Relaxed crystal structures

VFeB3 (Cmcm), relaxed in PBE:
{"group": "Cmcm", "cell": {"a": 3.005, "b": 17.688, "c": 2.965}, "sites": [["V", "4c", 0, 0.4265, 0.25], ["Fe", "4c", 0, 0.703, 0.25], ["B", "4c", 0, 0.0248, 0.25], ["B", "4c", 0, 0.1231, 0.25], ["B", "4c", 0, 0.8215, 0.25]]}

V2FeB6 (R-3m), relaxed in PBE:
{"group": "R-3m", "cell": {"a": 2.98, "c": 54.748}, "sites": [["V", "6c", 0, 0, 0.0278], ["V", "6c", 0, 0, 0.0832], ["Fe", "6c", 0, 0, 0.1358], ["B", "6c", 0, 0, 0.1728], ["B", "6c", 0, 0, 0.2222], ["B", "6c", 0, 0, 0.2779], ["B", "6c", 0, 0, 0.3334], ["B", "6c", 0, 0, 0.3888], ["B", "6c", 0, 0, 0.4438]]}

V5Fe2B12 (Immm), relaxed in PBE:
{"group": "Immm", "cell": {"a": 3.016, "b": 33.247, "c": 2.978}, "sites": [["V", "2c", 0.5, 0.5, 0], ["V", "4g", 0, 0.0778, 0], ["V", "4h", 0, 0.156, 0.5], ["Fe", "4g", 0, 0.2251, 0], ["B", "4h", 0, 0.474, 0.5], ["B", "4g", 0, 0.4478, 0], ["B", "4g", 0, 0.3956, 0], ["B", "4h", 0, 0.3694, 0.5], ["B", "4h", 0, 0.3173, 0.5], ["B", "4g", 0, 0.2881, 0]]}
